Relaxed structures: Fm-3m LaS(100) on Pnma NiGe(011)

8 cells of LaS(100) on 4 of NiGe(011), with [01-1] along [11-1]; the film is strained by +3.6% and +0.1% in the plane and −0.6% along its normal. The learned potential PET-MAD placed the film on the substrate, for up to three pairs of terminations. DFT then relaxed up to 6 Å on each side of the interface, with the rest of the substrate held and the rest of the film rigid, and the same atoms of each slab alone.

The interface (64 Ge, 32 La, 64 Ni and 32 S atoms), relaxed in r2SCAN+rVV10:
192
Lattice="5.3152 6.7163 0 -10.6304 13.4327 0 0 0 35.84" pbc="T T F"
Ge 0.947 3.306 6.849
Ge -3.603 6.663 6.848
Ge 1.712 6.663 6.848
Ge -4.369 10.022 6.849
Ge 0.947 10.022 6.849
Ge -8.918 13.38 6.848
Ge -3.603 13.38 6.848
Ge -4.369 16.739 6.849
Ni 0.027 5.309 7.695
Ni -2.683 8.667 7.697
Ni 2.632 8.667 7.697
Ni -5.288 12.026 7.695
Ni 0.027 12.026 7.695
Ni -7.998 15.383 7.697
Ni -2.683 15.383 7.697
Ni -5.288 18.742 7.695
Ni 0.077 1.305 7.912
Ni -2.732 4.663 7.912
Ni 2.583 4.663 7.912
Ni -5.238 8.021 7.912
Ni 0.077 8.021 7.912
Ni -8.047 11.38 7.912
Ni -2.732 11.38 7.912
Ni -5.238 14.737 7.912
Ge -1.007 3.295 8.619
Ge -1.648 6.652 8.617
Ge 3.667 6.652 8.617
Ge -6.322 10.011 8.619
Ge -1.007 10.011 8.619
Ge -6.963 13.368 8.617
Ge -1.648 13.368 8.617
Ge -6.322 16.727 8.619
Ge 1.048 4.875 9.725
Ge -3.706 8.231 9.725
Ge 1.609 8.231 9.725
Ge -4.267 11.591 9.725
Ge 1.048 11.591 9.725
Ge -9.021 14.947 9.725
Ge -3.706 14.947 9.725
Ge -4.267 18.308 9.725
Ni -0.058 0.111 10.49
Ni -2.6 3.469 10.489
Ni 2.715 3.469 10.489
Ni -5.373 6.827 10.49
Ni -0.058 6.827 10.49
Ni -7.915 10.185 10.489
Ni -2.6 10.185 10.489
Ni -5.373 13.544 10.49
Ni 0.016 2.932 10.816
Ni -2.671 6.29 10.819
Ni 2.644 6.29 10.819
Ni -5.299 9.649 10.816
Ni 0.016 9.649 10.816
Ni -7.987 13.007 10.819
Ni -2.671 13.007 10.819
Ni -5.299 16.365 10.816
Ge -1.026 4.886 11.645
Ge -1.631 8.245 11.644
Ge 3.684 8.245 11.644
Ge -6.341 11.603 11.645
Ge -1.026 11.602 11.645
Ge -6.947 14.961 11.644
Ge -1.631 14.961 11.644
Ge -6.341 18.319 11.645
Ge 1.646 3.173 12.603
Ge -4.292 6.545 12.605
Ge 1.015 6.546 12.605
Ge -3.666 9.91 12.607
Ge 1.641 9.912 12.607
Ge -9.614 13.26 12.609
Ge -4.28 13.27 12.608
Ge -3.678 16.621 12.615
Ni -0.024 1.791 13.435
Ni 2.652 5.136 13.446
Ni -5.31 8.514 13.439
Ni -0.012 8.51 13.427
Ni -7.959 11.856 13.438
Ni -2.622 11.864 13.441
Ni -5.332 15.233 13.432
Ni -2.64 5.153 13.459
Ni 0.056 4.582 13.723
Ni -2.705 7.952 13.726
Ni 2.575 7.973 13.765
Ni -5.247 11.329 13.767
Ni 0.065 11.312 13.769
Ni -8.034 14.668 13.755
Ni -2.693 14.674 13.759
Ni -5.274 18.048 13.785
Ge -1.035 6.557 14.511
Ge 4.216 6.567 14.506
Ge -6.36 13.28 14.498
Ge -1.008 13.279 14.525
Ge -1.601 3.2 14.554
Ge -6.88 9.9 14.575
Ge -1.579 9.891 14.563
Ge -6.92 16.623 14.581
Ge 0.987 1.41 15.63
Ge 1.617 4.753 15.641
Ge -4.257 8.21 15.643
Ge -8.939 11.445 15.635
Ge -3.608 11.515 15.634
Ge -4.32 14.909 15.632
Ge -3.627 4.753 15.681
Ge 0.96 8.163 15.672
Ni -7.93 13.486 16.328
Ni -2.577 13.575 16.311
Ni -0.066 3.383 16.387
Ni 2.64 6.738 16.398
Ni -2.588 6.756 16.381
Ni -5.347 10.189 16.419
Ni -5.39 16.854 16.416
Ni -0.063 10.174 16.455
Ni -5.295 12.821 16.51
Ni -5.347 19.445 16.473
Ni -0.064 6.139 16.613
Ni 2.694 9.427 16.597
Ni -2.59 9.54 16.622
Ni 0.07 12.887 16.58
Ni -7.966 16.154 16.595
Ni -2.611 16.202 16.596
Ge -0.917 1.266 17.402
Ge -1.726 11.682 17.425
Ge -6.243 14.771 17.449
Ge -1.708 4.696 17.514
Ge 3.586 4.749 17.482
Ge -6.231 8.18 17.486
Ge -0.927 8.19 17.526
Ge -7.032 11.589 17.458
La -3.631 7.478 19.037
La 1.003 5.39 19.117
La -9.435 12.932 19.202
La -3.803 13.462 19.19
La 3.251 8.908 19.935
La -0.574 10.735 19.907
La -6.431 10.112 19.962
La -6.801 16.243 19.973
S 0.912 2.497 20.246
S -3.967 16.546 20.241
S 3.718 5.908 20.329
S 0.524 8.03 20.345
S -3.541 10.417 20.263
S -6.62 13.185 20.32
S -1.016 13.74 20.349
S -3.145 4.899 20.357
S 0.364 5.199 23.025
S -2.977 7.727 23.041
S 3.075 8.631 23.02
S -6.324 10.211 23.006
S -0.379 11.009 23.017
S -9.581 12.779 23.03
S -3.666 13.582 23.035
S -6.925 16.147 23.007
La 0.743 2.294 23.103
La -2.664 4.838 23.123
La 3.384 5.68 23.113
La 0.047 8.088 23.118
La -3.36 10.632 23.1
La -6.624 13.181 23.118
La -0.681 13.963 23.114
La -3.966 16.538 23.112
S 0.683 2.265 26.003
S -2.639 4.783 26.003
La 0.354 5.204 26.014
S 3.341 5.623 26.003
La -2.969 7.723 26.014
S 0.019 8.141 26.003
La 3.011 8.562 26.014
La -6.29 10.241 26.014
S -3.303 10.66 26.003
La -0.311 11.081 26.014
La -9.613 12.76 26.014
S -6.625 13.179 26.003
La -3.633 13.599 26.014
S -0.646 14.018 26.003
La -6.955 16.118 26.014
S -3.968 16.537 26.003
La 0.681 2.264 28.786
La -2.641 4.782 28.786
La 3.339 5.622 28.786
La 0.017 8.141 28.786
La -3.305 10.659 28.786
La -6.627 13.178 28.786
La -0.648 14.017 28.786
La -3.969 16.536 28.786
S 0.35 5.201 29.029
S -2.972 7.72 29.029
S 3.008 8.559 29.029
S -6.294 10.238 29.029
S -0.314 11.078 29.029
S -9.616 12.757 29.029
S -3.636 13.596 29.029
S -6.958 16.115 29.029

The strained slab of Fm-3m LaS(100) alone (32 La and 32 S atoms), relaxed in r2SCAN+rVV10:
64
Lattice="5.3152 6.7163 0 -10.6304 13.4327 0 0 0 22.4" pbc="T T F"
S 0.685 2.274 6.72
S -2.637 4.792 6.72
S 3.343 5.632 6.72
S 0.021 8.15 6.72
S -3.301 10.669 6.72
S -6.623 13.188 6.72
S -0.643 14.027 6.72
S -3.965 16.546 6.72
La 0.353 5.212 6.965
La -2.968 7.73 6.965
La 3.01 8.57 6.965
La -6.291 10.249 6.965
La -0.311 11.088 6.965
La -9.613 12.767 6.965
La -3.633 13.607 6.965
La -6.955 16.126 6.965
La 0.686 2.273 9.732
La -2.635 4.792 9.732
La 3.344 5.631 9.732
La 0.021 8.15 9.732
La -3.3 10.668 9.732
La -6.622 13.187 9.732
La -0.643 14.027 9.732
La -3.965 16.546 9.732
S 0.354 5.212 9.757
S -2.968 7.73 9.757
S 3.012 8.57 9.757
S -6.29 10.249 9.757
S -0.31 11.089 9.757
S -9.612 12.768 9.757
S -3.632 13.607 9.757
S -6.954 16.126 9.757
S 0.685 2.272 12.646
S -2.637 4.79 12.646
S 3.342 5.63 12.646
S 0.02 8.148 12.646
S -3.301 10.667 12.646
S -6.624 13.186 12.646
S -0.644 14.025 12.646
S -3.966 16.544 12.646
La 0.355 5.211 12.657
La -2.967 7.729 12.657
La 3.013 8.569 12.657
La -6.289 10.248 12.657
La -0.309 11.088 12.657
La -9.611 12.767 12.657
La -3.631 13.606 12.657
La -6.953 16.125 12.657
La 0.683 2.271 15.429
La -2.639 4.789 15.429
La 3.341 5.629 15.429
La 0.019 8.148 15.429
La -3.303 10.666 15.429
La -6.625 13.185 15.429
La -0.646 14.024 15.429
La -3.968 16.543 15.429
S 0.352 5.208 15.672
S -2.97 7.726 15.672
S 3.01 8.566 15.672
S -6.292 10.245 15.672
S -0.312 11.085 15.672
S -9.614 12.764 15.672
S -3.634 13.603 15.672
S -6.956 16.122 15.672
